Relaxed surfaces of CsGeBr3 (P212121)

Miller indices refer to the conventional cell with roughly a = 4.6 Å, b = 9.3 Å, c = 16.4 Å. A slab's termination, or an adsorbate's site, needn't be the most stable one. Unless it was free, the lattice is the bulk crystal's, which may come from another functional.

A (101) slab (36 Br, 12 Cs and 12 Ge atoms), relaxed in r2SCAN+rVV10:
60
Lattice="9.3255 0 0 0 16.9708 0 0 0 30.2461" pbc="T T F"
Ge 1.114 0.439 8.147
Br 9.114 2.518 8.177
Br 4.846 12.772 8.684
Br 8.86 16 9.485
Br 0.676 7.512 9.673
Ge 3.482 14.585 9.674
Br 2.654 1.11 10.003
Br 6.87 9.377 10.144
Cs 6.281 1.496 10.18
Cs 3.341 9.814 10.285
Cs 7.736 12.739 10.873
Cs 1.32 4.292 11.087
Br 2.042 13.123 11.076
Br 7.05 4.814 11.168
Br 5.114 15.236 11.497
Ge 8.42 8.027 11.561
Br 3.932 6.624 12.012
Br 0.429 10.009 12.513
Ge 1.087 16.247 12.539
Br 9.036 1.408 12.762
Br 4.265 2.999 12.952
Ge 5.613 5.162 13.207
Br 4.968 11.444 13.189
Br 8.741 14.772 13.752
Ge 3.61 13.388 14.134
Br 0.612 6.164 14.284
Br 2.554 16.685 14.547
Cs 6.151 0.221 14.624
Br 6.772 8.118 14.635
Cs 3.186 8.686 14.876
Cs 7.849 11.446 15.37
Cs 1.488 2.941 15.623
Br 2.11 12.015 15.611
Br 7.217 3.447 15.699
Br 5.275 13.968 15.962
Ge 8.273 6.744 16.113
Br 4.078 5.361 16.494
Ge 0.951 14.971 17.039
Br 0.305 8.688 17.057
Br 8.927 0.163 17.294
Br 4.373 1.754 17.484
Ge 5.75 3.886 17.707
Br 5.092 10.123 17.733
Br 8.595 13.509 18.234
Br 0.451 4.896 18.749
Ge 3.757 12.106 18.685
Br 2.388 15.318 19.078
Br 6.705 7.01 19.17
Cs 5.982 15.841 19.159
Cs 3.074 7.394 19.373
Cs 8.004 10.319 19.961
Cs 1.619 1.666 20.066
Br 2.207 10.755 20.102
Br 7.317 2.052 20.244
Ge 8.145 5.547 20.572
Br 5.338 12.621 20.573
Br 4.198 4.132 20.761
Br 0.183 7.36 21.562
Br 4.451 0.644 22.069
Ge 5.777 2.723 22.1

A (100) slab (36 Br, 12 Cs and 12 Ge atoms), relaxed in r2SCAN+rVV10:
60
Lattice="9.3255 0 0 0 16.3685 0 0 0 31.9059" pbc="T T F"
Br 9.095 3.131 7.864
Ge 1.108 1.121 8.392
Br 2.645 2.284 9.981
Br 8.865 0.12 10.067
Cs 6.277 2.673 10.092
Cs 1.319 5.649 10.184
Br 7.115 6.096 10.18
Br 4.802 13.182 10.175
Br 3.992 8.029 10.286
Ge 3.44 15.184 10.664
Ge 5.586 7.018 11.938
Br 5.091 16.298 12.228
Br 4.242 4.854 12.321
Cs 7.71 13.724 12.272
Br 6.934 10.23 12.374
Br 2.016 14.142 12.422
Cs 3.336 10.758 12.516
Br 9.051 3.301 12.582
Br 0.719 8.251 12.711
Ge 1.088 1.183 12.949
Ge 8.354 9.343 14.25
Br 8.72 0.097 14.495
Br 0.374 11.483 14.602
Cs 6.145 2.685 14.707
Br 2.548 2.123 14.778
Cs 1.479 5.536 14.945
Br 7.218 6.08 14.897
Br 4.991 13.092 14.86
Br 4.064 8.095 15.044
Ge 3.617 15.22 15.239
Ge 5.708 7.036 16.667
Br 5.262 16.279 16.862
Br 4.335 4.907 17.046
Cs 7.846 13.72 16.961
Br 2.108 14.264 17.009
Br 6.778 10.307 17.128
Cs 3.18 10.87 17.199
Br 8.952 3.299 17.304
Br 0.605 8.281 17.41
Ge 0.972 1.159 17.656
Ge 8.237 9.368 18.957
Br 8.606 0.067 19.195
Br 0.274 11.485 19.323
Cs 5.99 2.574 19.39
Br 2.391 2.046 19.531
Br 7.31 5.958 19.484
Cs 1.615 5.54 19.634
Br 5.084 13.039 19.584
Br 4.235 8.113 19.678
Ge 3.739 15.202 19.968
Ge 5.886 7 21.241
Br 5.333 16.214 21.62
Br 4.523 4.997 21.731
Cs 8.006 13.833 21.722
Br 2.211 14.28 21.726
Br 0.46 8.304 21.839
Cs 3.049 10.857 21.813
Br 6.681 10.468 21.925
Ge 8.217 9.305 23.514
Br 0.23 11.315 24.042

A (102) slab (36 Br, 12 Cs and 12 Ge atoms), relaxed in r2SCAN+rVV10:
60
Lattice="9.3255 0 0 0 18.6611 0 0 0 27.7673" pbc="T T F"
Br 0.612 6.35 7.97
Br 4.817 11.653 8.199
Cs 1.35 2.976 8.678
Br 6.831 8.097 8.742
Br 7.07 3.019 8.929
Ge 1.246 16.252 8.935
Cs 3.299 8.449 9.135
Br 9.279 18.328 9.419
Ge 3.505 13.211 9.603
Br 8.832 14.667 9.753
Br 4.043 5.013 9.919
Ge 8.293 6.426 9.876
Br 4.072 1.239 10.237
Cs 7.764 11.138 10.288
Br 2.083 11.485 10.706
Ge 5.568 3.201 10.89
Cs 6.228 17.003 10.942
Br 2.636 16.343 10.991
Br 0.315 8.089 11.279
Br 5.198 13.446 11.449
Br 0.645 4.032 12.104
Br 5.086 9.312 12.289
Cs 1.435 0.581 12.76
Ge 0.984 14.09 12.793
Br 7.186 1.078 12.949
Br 6.814 5.73 13.086
Cs 3.239 6.265 13.253
Br 8.634 12.36 13.601
Br 8.99 16.114 13.58
Ge 3.729 10.993 13.661
Ge 8.392 4.088 14.106
Br 3.972 2.721 14.166
Br 4.328 17.628 14.187
Cs 7.902 8.817 14.514
Br 2.151 9.351 14.682
Br 2.524 14.003 14.818
Ge 5.647 0.991 14.975
Cs 6.098 14.5 15.007
Br 0.423 5.769 15.478
Br 5.308 11.049 15.663
Br 0.535 1.635 16.319
Br 4.978 6.992 16.489
Cs 1.565 16.739 16.826
Br 7.298 17.399 16.777
Ge 0.906 11.88 16.877
Br 6.745 3.596 17.061
Cs 3.101 3.943 17.479
Br 8.734 13.842 17.531
Br 8.706 10.068 17.848
Ge 3.63 8.656 17.891
Br 4.17 0.414 18.014
Ge 8.168 1.87 18.165
Br 4.616 15.414 18.348
Cs 7.962 6.633 18.632
Br 2.407 12.062 18.839
Ge 5.909 17.49 18.832
Br 2.168 6.984 19.025
Cs 6.012 12.105 19.089
Br 0.155 3.428 19.568
Br 5.274 8.731 19.798

A (001) slab (12 Br, 4 Cs and 4 Ge atoms), relaxed in r2SCAN+rVV10:
20
Lattice="4.4808 0 0 0 9.3255 0 0 0 32.5572" pbc="T T F"
Br 2.472 0.805 8.166
Ge 4.117 8.507 9.114
Br 2.465 6.791 10.059
Cs 2.227 3.24 10.756
Br 4.418 0.423 11.327
Br 0.036 5.024 12.999
Cs 2.169 7.861 13.524
Br 2.099 2.107 14.202
Ge 0.348 3.707 15.166
Br 2.051 5.329 16.188
Br 4.292 8.66 16.37
Ge 2.588 0.956 17.391
Br 4.339 2.556 18.355
Cs 4.41 6.128 19.034
Br 2.277 8.964 19.558
Br 2.177 4.24 21.23
Cs 4.467 1.423 21.801
Br 0.224 7.197 22.498
Ge 1.877 5.481 23.443
Br 0.232 3.858 24.392

A (010) slab (24 Br, 8 Cs and 8 Ge atoms), relaxed in r2SCAN+rVV10:
40
Lattice="4.4808 0 0 0 16.3685 0 0 0 35.492" pbc="T T F"
Br 2.412 5.861 8.05
Cs 2.066 2.561 9.379
Ge 4.055 6.925 9.603
Br 4.304 16.2 9.818
Br 2.417 12.984 10.27
Br 4.383 4.875 11.059
Br 2.403 8.045 11.228
Ge 2.619 15.131 11.486
Cs 0.107 10.872 12.131
Br 2.114 2.054 12.861
Br 4.379 14.338 13.202
Cs 2.308 5.506 13.938
Ge 0.36 1.105 14.469
Br 0.16 8.28 14.699
Br 2.17 11.454 15.002
Br 0.074 3.278 15.788
Br 2.081 0.1 16.09
Ge 1.87 9.31 16.333
Cs 4.409 13.685 16.831
Br 2.363 6.122 17.546
Br 0.122 10.247 17.946
Cs 2.168 2.684 18.661
Ge 4.111 7.059 19.159
Br 4.321 16.269 19.402
Br 2.314 13.09 19.704
Br 4.41 4.914 20.49
Br 2.4 8.088 20.793
Ge 2.6 15.263 21.023
Cs 0.068 10.863 21.554
Br 2.139 2.031 22.29
Br 4.354 14.314 22.631
Cs 2.347 5.496 23.361
Ge 0.379 1.238 24.006
Br 0.163 8.323 24.264
Br 2.143 11.494 24.433
Br 0.176 3.385 25.223
Br 2.063 0.169 25.674
Ge 1.814 9.443 25.889
Cs 4.307 13.807 26.113
Br 0.172 10.508 27.442

A (110) slab (36 Br, 12 Cs and 12 Ge atoms), relaxed in r2SCAN+rVV10 with the first 24 atoms held:
60
Lattice="10.3461 0 0 0 16.3685 0 0 0 28.4686" pbc="T T F"
Cs 7.768 5.5 11.906
Br 8.829 2.048 12.201
Br 3.131 10.232 12.229
Cs 4.192 13.684 12.524
Br 5.146 3.273 13.144
Br 10.013 8.089 13.107
Ge 9.643 15.249 13.117
Br 0.602 13.095 13.446
Br 5.996 8.28 13.662
Cs 1.683 2.684 13.804
Ge 6.219 1.12 13.957
Br 7.443 14.321 14.021
Br 2.576 6.136 14.448
Ge 3.8 9.304 14.511
Cs 8.336 10.869 14.665
Br 4.023 0.096 14.806
Br 9.417 4.911 15.022
Br 4.873 11.458 15.324
Ge 0.376 7.065 15.352
Br 0.006 16.273 15.362
Cs 5.827 5.5 15.945
Br 6.888 2.048 16.24
Br 1.19 10.232 16.268
Cs 2.251 13.684 16.562
Br 5.048 10.202 8.138
Cs 6.369 13.373 8.294
Br 1.556 7.8 8.871
Br 7.431 3.262 8.982
Ge 1.299 15.332 8.989
Br 2.769 13.345 9.115
Br 7.973 8.291 9.516
Cs 3.928 2.805 9.665
Br 9.607 14.156 9.771
Ge 8.415 1.21 9.897
Br 4.619 6.163 10.153
Ge 5.841 9.295 10.319
Br 6.221 0.017 10.402
Cs 0.133 10.669 10.436
Br 1.116 4.657 10.816
Ge 2.332 6.909 11.014
Br 6.967 11.535 11.206
Br 1.994 16.357 11.16
Br 3.052 3.351 17.263
Br 8.025 8.173 17.308
Ge 7.687 15.093 17.455
Br 8.903 12.841 17.653
Cs 9.886 2.484 18.033
Ge 4.178 1.111 18.149
Br 3.799 8.202 18.067
Br 5.401 14.347 18.316
Ge 1.604 9.394 18.571
Br 0.412 5.972 18.698
Cs 6.091 10.989 18.803
Br 2.046 0.107 18.953
Br 7.25 5.161 19.354
Ge 8.72 7.147 19.48
Br 2.588 11.446 19.487
Br 8.463 15.984 19.598
Cs 3.65 5.189 20.175
Br 4.972 2.017 20.33

A (011) slab (24 Br, 8 Cs and 8 Ge atoms), relaxed in r2SCAN+rVV10:
40
Lattice="4.4808 0 0 0 18.8386 0 0 0 32.3815" pbc="T T F"
Br 2.106 16.68 8.04
Cs 4.427 0.528 8.778
Br 0.211 13.636 9.201
Br 4.218 4.054 9.348
Ge 1.889 15.358 10.154
Cs 2.437 11.032 10.276
Br 2.102 7.492 10.794
Ge 2.574 4.081 11.248
Br 0.134 16.879 11.286
Br 2.265 1.508 11.36
Ge 0.408 7.456 12.69
Br 0.143 10.009 12.867
Br 2.372 13.3 12.997
Br 4.287 4.132 13.165
Ge 4.13 14.906 13.945
Cs 0.042 0.57 14.048
Br 2.102 7.345 14.619
Br 2.404 16.597 14.822
Cs 2.189 10.84 15.714
Br 2.162 2.485 16.206
Br 4.403 13.673 16.176
Cs 4.429 5.317 16.668
Br 0.164 18.399 17.56
Br 4.343 8.812 17.763
Cs 2.282 15.587 18.333
Ge 1.889 1.251 18.437
Br 2.047 12.026 19.217
Br 0.132 2.857 19.385
Br 2.383 6.148 19.514
Ge 2.648 8.701 19.691
Br 0.025 14.649 21.021
Ge 0.333 12.076 21.133
Br 2.375 18.117 21.096
Br 4.342 8.665 21.588
Cs 0.197 5.125 22.106
Ge 4.13 0.799 22.228
Br 1.978 12.103 23.034
Br 2.451 2.521 23.181
Cs 2.186 15.629 23.604
Br 4.347 18.315 24.341

A (100) slab (36 Br, 12 Cs and 12 Ge atoms), relaxed in r2SCAN+rVV10 with the first 26 atoms held:
60
Lattice="9.3255 0 0 0 16.3685 0 0 0 29.6873" pbc="T T F"
Br 4.314 4.911 12.525
Cs 7.848 13.684 12.536
Br 2.101 14.321 12.477
Br 8.977 3.273 12.682
Br 6.764 10.232 12.729
Cs 3.185 10.869 12.671
Br 0.641 8.28 12.781
Ge 0.971 1.12 12.95
Ge 8.355 9.304 14.497
Br 8.684 0.096 14.666
Br 2.562 2.048 14.718
Cs 6.141 2.684 14.776
Br 0.349 11.458 14.765
Cs 1.478 5.5 14.911
Br 5.012 13.095 14.922
Br 7.225 6.136 14.97
Br 4.022 8.089 15.021
Ge 3.692 15.249 15.19
Ge 5.633 7.065 16.737
Br 5.304 16.273 16.906
Br 4.314 4.911 17.006
Cs 7.848 13.684 17.017
Br 2.101 14.321 16.958
Br 8.977 3.273 17.162
Br 6.764 10.232 17.21
Cs 3.185 10.869 17.152
Br 9.151 3.121 7.982
Br 0.707 8.393 8.028
Cs 3.487 10.602 8.044
Br 7.062 10.656 7.954
Ge 1.104 1.091 8.547
Ge 8.478 9.553 9.659
Br 8.774 0.106 10.13
Br 0.65 11.574 10.102
Br 2.614 2.217 10.214
Cs 6.26 2.751 10.157
Br 7.105 6.166 10.247
Cs 1.339 5.643 10.293
Br 4.916 13.11 10.343
Br 3.977 8.094 10.537
Ge 3.594 15.191 10.693
Ge 5.675 7.056 12.122
Br 5.25 16.284 12.235
Br 0.588 8.269 17.452
Ge 1.013 1.128 17.566
Ge 8.257 9.362 18.994
Br 8.64 0.091 19.151
Br 0.253 11.443 19.344
Br 2.442 2.018 19.44
Cs 6.002 2.541 19.394
Cs 1.598 5.433 19.53
Br 7.276 5.967 19.473
Br 4.111 8.078 19.557
Br 5.313 12.979 19.586
Ge 3.815 15 20.028
Ge 5.767 7.093 21.14
Cs 8.15 13.951 21.644
Br 4.488 5.063 21.706
Br 2.399 13.896 21.733
Br 5.37 16.16 21.659

A (010) slab (24 Br, 8 Cs and 8 Ge atoms), relaxed in r2SCAN+rVV10:
40
Lattice="4.4808 0 0 0 16.3685 0 0 0 34.5701" pbc="T T F"
Br 0.051 8.434 8.204
Cs 2.116 2.635 9.018
Ge 2.842 6.902 9.099
Br 4.364 16.294 9.294
Br 2.494 13.059 9.709
Br 4.415 5.104 10.339
Ge 2.685 15.168 10.965
Br 2.437 8.117 11.19
Cs 0.176 10.9 11.548
Br 2.178 2.051 12.426
Br 4.455 14.369 12.666
Cs 2.417 5.446 13.515
Ge 0.427 1.092 14.05
Br 0.24 8.254 14.299
Br 2.24 11.421 14.483
Br 0.156 3.25 15.379
Br 2.16 0.094 15.654
Ge 1.954 9.306 15.881
Cs 0.002 13.66 16.299
Br 2.452 6.088 17.085
Br 0.211 10.28 17.485
Cs 2.242 2.709 18.272
Ge 4.195 7.062 18.689
Br 4.4 16.274 18.916
Br 2.397 13.119 19.191
Br 0 4.948 20.088
Br 2.481 8.114 20.271
Ge 2.667 15.276 20.52
Cs 0.176 10.923 21.056
Br 2.215 2 21.904
Br 4.418 14.317 22.144
Cs 2.417 5.469 23.022
Br 0.197 8.251 23.38
Ge 0.445 1.201 23.605
Br 2.174 11.264 24.231
Br 0.254 3.309 24.861
Br 2.124 0.075 25.276
Ge 0.601 9.466 25.471
Cs 4.356 13.733 25.552
Br 2.292 7.935 26.366

A (011) slab (24 Br, 8 Cs and 8 Ge atoms), relaxed in r2SCAN+rVV10 with the first 16 atoms held:
40
Lattice="4.4808 0 0 0 18.8386 0 0 0 31.3292" pbc="T T F"
Br 0.178 18.418 13.034
Br 4.303 8.832 13.129
Cs 2.308 15.588 13.684
Ge 1.894 1.267 13.928
Br 2.114 12.052 14.451
Br 0.126 2.861 14.851
Br 2.319 6.216 14.956
Ge 2.587 8.74 15.036
Ge 0.347 12.033 16.293
Br 0.078 14.558 16.373
Br 2.366 17.913 16.478
Br 4.355 8.721 16.879
Ge 4.134 0.668 17.401
Cs 0.068 5.185 17.646
Br 2.063 11.941 18.2
Br 2.418 2.356 18.295
Br 0.102 8.496 7.877
Ge 1.692 6.577 8.103
Br 2.395 13.319 8.27
Br 0.125 4.571 8.681
Ge 4.075 14.88 9.2
Cs 0.053 0.797 9.579
Br 2.426 16.747 10.087
Br 2.207 7.166 10.469
Cs 2.046 10.666 10.741
Br 4.357 13.682 11.398
Br 2.213 2.486 11.703
Cs 4.473 5.282 12.262
Cs 2.233 15.491 19.067
Br 4.453 18.288 19.626
Br 2.117 7.092 19.931
Cs 4.286 10.107 20.589
Br 4.448 13.608 20.86
Br 0.186 4.026 21.242
Cs 2.294 1.138 21.75
Ge 1.835 5.893 22.129
Br 2.366 16.203 22.649
Br 0.155 7.455 23.059
Ge 3.932 14.197 23.226
Br 2.343 12.277 23.452

A (001) slab (12 Br, 4 Cs and 4 Ge atoms), relaxed in r2SCAN+rVV10:
20
Lattice="4.4808 0 0 0 9.3255 0 0 0 31.1112" pbc="T T F"
Br 2.165 4.245 8.115
Cs 0.027 1.577 8.936
Br 0.151 7.273 9.033
Ge 1.869 5.74 10.098
Br 0.169 4.186 11.337
Br 2.361 0.564 11.545
Ge 4.068 8.227 12.585
Br 2.323 6.717 13.611
Cs 2.311 3.16 14.07
Br 4.404 0.28 14.684
Br 0.077 4.943 16.428
Cs 2.17 7.823 17.041
Br 2.158 2.054 17.5
Ge 0.413 3.565 18.526
Br 2.119 5.227 19.566
Br 4.312 8.849 19.774
Ge 2.612 1.077 21.013
Br 4.33 2.61 22.078
Cs 4.454 6.24 22.175
Br 2.316 8.907 22.997

A (110) slab (36 Br, 12 Cs and 12 Ge atoms), relaxed in r2SCAN+rVV10 with the first 24 atoms held:
60
Lattice="10.3461 0 0 0 16.3685 0 0 0 29.1138" pbc="T T F"
Cs 9.709 5.5 12.229
Br 0.423 2.048 12.524
Br 5.072 10.232 12.551
Cs 6.132 13.684 12.846
Br 1.607 8.089 13.43
Ge 1.237 15.249 13.439
Br 7.087 3.273 13.467
Br 2.543 13.095 13.769
Br 7.936 8.28 13.985
Cs 3.624 2.684 14.126
Ge 8.16 1.12 14.28
Br 9.384 14.321 14.343
Br 4.517 6.136 14.77
Ge 5.74 9.304 14.834
Cs 10.277 10.869 14.987
Br 5.964 0.096 15.129
Br 1.011 4.911 15.345
Br 6.814 11.458 15.647
Ge 2.317 7.065 15.674
Br 1.947 16.273 15.684
Cs 7.768 5.5 16.268
Br 8.829 2.048 16.562
Br 3.131 10.232 16.59
Cs 4.192 13.684 16.885
Cs 1.298 5.357 8.229
Br 2.127 2.013 8.875
Br 3.496 7.99 9.312
Br 8.946 3.376 9.433
Ge 3.227 15.288 9.513
Br 4.498 13.121 9.714
Cs 5.518 2.616 10.076
Br 9.772 8.268 10.089
Ge 10.09 1.21 10.216
Br 1 14.406 10.201
Br 6.416 6.116 10.735
Cs 1.938 10.898 10.82
Br 7.777 0.136 11.285
Br 2.913 4.886 11.33
Ge 7.721 9.156 11.286
Ge 4.208 7.059 11.573
Br 8.752 11.358 11.716
Br 3.865 16.244 11.787
Br 10.035 8.06 17.327
Br 5.148 3.174 17.398
Ge 9.692 15.243 17.541
Ge 6.179 0.971 17.827
Br 6.123 8.32 17.829
Br 0.641 13.071 17.783
Cs 1.616 2.714 18.294
Br 7.484 14.301 18.379
Br 2.554 6.222 18.913
Ge 3.81 9.394 18.898
Br 4.129 0.084 19.025
Cs 8.382 10.8 19.037
Br 9.402 4.937 19.399
Ge 0.328 7.104 19.601
Br 4.954 11.561 19.681
Br 0.058 16.174 19.802
Br 1.427 10.197 20.239
Cs 2.256 13.541 20.885

A (101) slab (60 Br, 20 Cs and 20 Ge atoms), relaxed in r2SCAN+rVV10 with the first 40 atoms held:
100
Lattice="9.3255 0 0 0 16.9708 0 0 0 38.8897" pbc="T T F"
Cs 7.848 11.442 15.43
Br 2.101 12.071 15.541
Cs 1.478 2.921 15.56
Br 7.225 3.519 15.784
Br 5.304 13.968 16.007
Ge 8.355 6.699 16.165
Br 4.022 5.389 16.35
Ge 0.971 15.001 16.834
Br 0.349 8.706 16.992
Br 8.977 0.179 17.143
Br 4.314 1.8 17.424
Br 5.012 10.244 17.576
Ge 5.633 3.948 17.734
Br 8.684 13.561 18.218
Ge 3.692 12.25 18.403
Br 0.641 4.982 18.561
Br 2.562 15.43 18.783
Br 6.764 6.878 19.027
Cs 6.141 16.028 19.008
Cs 3.185 7.507 19.138
Cs 7.848 10.259 19.751
Cs 1.478 1.738 19.882
Br 2.101 10.888 19.863
Br 7.225 2.336 20.106
Br 5.304 12.785 20.329
Ge 8.355 5.516 20.486
Br 4.022 4.206 20.671
Ge 0.971 13.818 21.155
Br 0.349 7.523 21.314
Br 8.977 15.967 21.465
Br 4.314 0.617 21.746
Br 5.012 9.061 21.898
Ge 5.633 2.765 22.056
Br 8.684 12.378 22.54
Ge 3.692 11.067 22.725
Br 0.641 3.799 22.883
Br 2.562 14.247 23.105
Br 6.764 5.695 23.348
Cs 6.141 14.845 23.33
Cs 3.185 6.324 23.46
Ge 1.141 0.426 8.149
Br 9.155 2.509 8.173
Br 4.816 12.754 8.701
Br 8.855 15.988 9.457
Br 0.649 7.509 9.748
Ge 3.481 14.58 9.701
Br 2.655 1.081 10.033
Cs 6.288 1.517 10.147
Br 6.841 9.38 10.126
Cs 3.318 9.807 10.319
Cs 7.749 12.722 10.847
Cs 1.363 4.294 11.1
Br 7.116 4.795 11.181
Br 2.06 13.134 11.152
Br 5.153 15.242 11.479
Ge 8.357 8.036 11.604
Br 4.004 6.611 11.971
Br 0.37 10.032 12.536
Ge 1.031 16.234 12.493
Br 9.01 1.403 12.729
Br 4.303 2.989 12.932
Ge 5.659 5.157 13.219
Br 5.023 11.45 13.194
Br 8.68 14.777 13.739
Ge 3.691 13.415 14.1
Br 0.613 6.151 14.214
Br 2.556 16.656 14.481
Cs 6.136 0.287 14.628
Br 6.751 8.073 14.739
Cs 3.159 8.675 14.774
Cs 7.822 9.091 24.115
Br 2.089 9.693 24.151
Cs 1.473 0.508 24.262
Br 7.219 1.11 24.409
Br 5.276 11.615 24.676
Ge 8.354 4.351 24.79
Br 4.017 2.99 25.151
Br 0.36 6.316 25.695
Ge 0.996 12.61 25.67
Br 8.966 14.777 25.958
Br 4.347 16.363 26.161
Ge 5.694 1.533 26.396
Br 5.032 7.735 26.354
Br 8.667 11.155 26.919
Ge 3.694 9.731 27.286
Br 0.49 2.525 27.41
Br 6.723 4.633 27.737
Br 2.453 12.971 27.708
Cs 6.026 13.472 27.789
Cs 3.087 5.044 28.043
Cs 7.98 7.959 28.57
Cs 1.625 16.25 28.743
Br 2.178 8.386 28.763
Br 7.318 16.686 28.857
Br 5.312 10.257 29.141
Ge 8.144 3.186 29.189
Br 4.192 1.778 29.433
Br 0.153 5.013 30.188
Ge 5.804 0.37 30.74
Br 4.492 15.257 30.717

A (102) slab (60 Br, 20 Cs and 20 Ge atoms), relaxed in r2SCAN+rVV10 with the first 40 atoms held:
100
Lattice="9.3255 0 0 0 18.6611 0 0 0 35.6278" pbc="T T F"
Br 4.022 2.706 13.994
Ge 8.355 4.024 14.117
Br 4.314 17.627 14.208
Cs 7.848 8.808 14.5
Br 2.101 9.394 14.755
Br 2.562 14.063 14.756
Ge 5.633 0.984 15.007
Cs 6.141 14.593 15.113
Br 0.349 5.784 15.387
Br 5.304 11.131 15.647
Br 0.641 1.798 16.051
Br 5.012 7.145 16.311
Cs 1.478 16.998 16.584
Ge 0.971 11.945 16.691
Br 6.764 3.535 16.943
Br 7.225 17.528 16.941
Cs 3.185 4.121 17.197
Br 8.977 13.964 17.49
Ge 3.692 8.905 17.58
Br 8.684 10.223 17.704
Br 4.022 0.554 17.924
Ge 8.355 1.872 18.047
Br 4.314 15.475 18.138
Cs 7.848 6.656 18.431
Br 2.101 7.242 18.685
Br 2.562 11.911 18.687
Ge 5.633 17.493 18.937
Cs 6.141 12.441 19.044
Br 0.349 3.632 19.317
Br 5.304 8.98 19.577
Br 0.641 18.307 19.981
Br 5.012 4.993 20.241
Cs 1.478 14.846 20.514
Ge 0.971 9.794 20.621
Br 6.764 1.383 20.873
Br 7.225 15.376 20.871
Cs 3.185 1.97 21.127
Br 8.977 11.812 21.42
Ge 3.692 6.754 21.511
Br 8.684 8.071 21.634
Br 0.607 6.291 8.039
Br 4.852 11.594 8.262
Cs 1.406 2.918 8.671
Br 7.129 3.037 8.846
Br 6.83 8.064 8.814
Ge 1.251 16.175 8.916
Cs 3.296 8.386 9.151
Br 9.291 18.257 9.367
Ge 3.54 13.164 9.647
Br 8.821 14.608 9.738
Br 4.095 4.944 9.943
Ge 8.283 6.372 9.946
Br 4.167 1.176 10.157
Cs 7.773 11.094 10.359
Br 2.08 11.446 10.727
Ge 5.664 3.137 10.851
Br 2.635 16.273 10.984
Cs 6.235 16.963 10.965
Br 0.322 8.057 11.332
Br 5.204 13.394 11.526
Br 0.603 3.983 12.067
Br 5.028 9.314 12.323
Cs 1.482 0.573 12.655
Ge 0.969 14.078 12.77
Br 7.243 0.987 13.017
Br 6.749 5.683 13.075
Cs 3.171 6.25 13.194
Br 8.969 16.106 13.511
Ge 3.699 11.024 13.656
Br 8.638 12.361 13.699
Br 3.975 17.078 21.929
Ge 8.362 18.414 21.972
Br 4.306 13.333 22.117
Cs 7.834 4.527 22.434
Br 2.086 5.094 22.552
Br 2.581 9.791 22.611
Ge 5.631 15.361 22.858
Cs 6.145 10.204 22.973
Br 0.366 1.464 23.304
Br 5.266 6.794 23.561
Br 0.541 16.044 24.102
Br 4.985 2.721 24.296
Br 7.298 13.165 24.644
Cs 1.573 12.476 24.663
Ge 1.001 7.64 24.777
Br 6.743 17.993 24.901
Cs 3.111 18.345 25.269
Br 8.83 9.602 25.471
Ge 3.62 4.406 25.682
Br 8.757 5.834 25.685
Br 4.158 14.831 25.89
Ge 8.203 16.274 25.981
Br 4.628 11.182 26.261
Cs 7.959 2.391 26.476
Ge 5.914 13.264 26.712
Br 2.167 2.713 26.814
Br 2.467 7.741 26.781
Cs 6.068 7.86 26.957
Br 0.189 17.845 27.366
Br 5.27 4.487 27.589

A (100) slab (60 Br, 20 Cs and 20 Ge atoms), relaxed in r2SCAN+rVV10 with the first 40 atoms held:
100
Lattice="9.3255 0 0 0 16.3685 0 0 0 40.8674" pbc="T T F"
Ge 5.633 7.065 16.726
Br 2.101 14.321 16.947
Br 5.304 16.273 16.895
Br 4.314 4.911 16.995
Cs 7.848 13.684 17.006
Cs 3.185 10.869 17.141
Br 8.977 3.273 17.152
Br 6.764 10.232 17.199
Br 0.641 8.28 17.251
Ge 0.971 1.12 17.42
Ge 8.355 9.304 18.967
Br 8.684 0.096 19.136
Br 2.562 2.048 19.187
Cs 6.141 2.684 19.246
Br 0.349 11.458 19.235
Cs 1.478 5.5 19.381
Br 7.225 6.136 19.44
Br 5.012 13.095 19.392
Br 4.022 8.089 19.491
Ge 3.692 15.249 19.66
Ge 5.633 7.065 21.207
Br 2.101 14.321 21.428
Br 5.304 16.273 21.376
Br 4.314 4.911 21.475
Cs 7.848 13.684 21.486
Br 8.977 3.273 21.632
Cs 3.185 10.869 21.621
Br 0.641 8.28 21.732
Br 6.764 10.232 21.68
Ge 0.971 1.12 21.901
Ge 8.355 9.304 23.448
Br 8.684 0.096 23.617
Br 2.562 2.048 23.668
Cs 6.141 2.684 23.727
Br 0.349 11.458 23.716
Cs 1.478 5.5 23.862
Br 7.225 6.136 23.92
Br 5.012 13.095 23.873
Br 4.022 8.089 23.972
Ge 3.692 15.249 24.141
Br 9.117 3.139 7.859
Ge 1.121 1.129 8.393
Br 2.637 2.288 10.004
Br 8.858 0.122 10.05
Cs 6.274 2.694 10.059
Cs 1.327 5.675 10.19
Br 7.123 6.111 10.166
Br 4.773 13.172 10.191
Br 4.002 8.046 10.331
Ge 3.445 15.193 10.678
Ge 5.616 7.021 11.96
Cs 7.724 13.697 12.244
Br 5.13 16.304 12.206
Br 4.261 4.85 12.309
Br 6.863 10.24 12.418
Cs 3.286 10.763 12.541
Br 2.03 14.189 12.473
Br 9.028 3.304 12.558
Br 0.653 8.284 12.691
Ge 1.046 1.18 12.91
Ge 8.315 9.353 14.284
Br 8.679 0.096 14.472
Br 0.331 11.516 14.606
Br 2.549 2.113 14.731
Cs 6.136 2.728 14.687
Cs 1.494 5.565 14.862
Br 5.027 13.107 14.852
Br 7.231 6.122 14.977
Br 4.054 8.113 14.99
Ge 3.691 15.244 15.202
Ge 5.635 7.06 25.666
Br 2.094 14.306 25.891
Br 5.272 16.298 25.877
Br 4.299 4.923 26.015
Cs 7.831 13.749 26.006
Br 6.776 10.297 26.136
Cs 3.19 10.912 26.181
Br 8.995 3.332 26.261
Br 0.647 8.28 26.395
Ge 1.011 1.169 26.583
Ge 8.279 9.364 27.958
Br 8.673 0.1 28.176
Cs 6.04 2.579 28.327
Br 0.298 11.488 28.309
Br 2.463 2.056 28.449
Br 7.295 6.004 28.394
Cs 1.602 5.512 28.624
Br 5.064 13.034 28.559
Br 4.196 8.12 28.661
Ge 3.71 15.206 28.907
Ge 5.881 7.009 30.189
Br 5.323 16.23 30.536
Br 4.553 4.988 30.676
Cs 7.999 13.859 30.677
Br 2.203 14.295 30.701
Br 0.467 8.306 30.817
Cs 3.051 10.878 30.808
Br 6.688 10.473 30.863
Ge 8.204 9.313 32.474
Br 0.208 11.324 33.009
